Relaxed crystal structures

Sr2RhO3 (Immm), relaxed in r2SCAN:
{"group": "Immm", "cell": {"a": 3.609, "b": 3.838, "c": 12.985}, "sites": [["Sr", "4i", 0, 0, 0.3511], ["Rh", "2a", 0, 0, 0], ["O", "2d", 0.5, 0, 0.5], ["O", "4i", 0, 0, 0.1609]]}

CdRh2O4 (Fd-3m), relaxed in PBEsol:
{"group": "Fd-3m", "origin": 2, "cell": {"a": 8.757}, "sites": [["Cd", "8a", 0.125, 0.125, 0.125], ["Rh", "16d", 0.5, 0.5, 0.5], ["O", "32e", 0.2685, 0.2685, 0.2685]]}
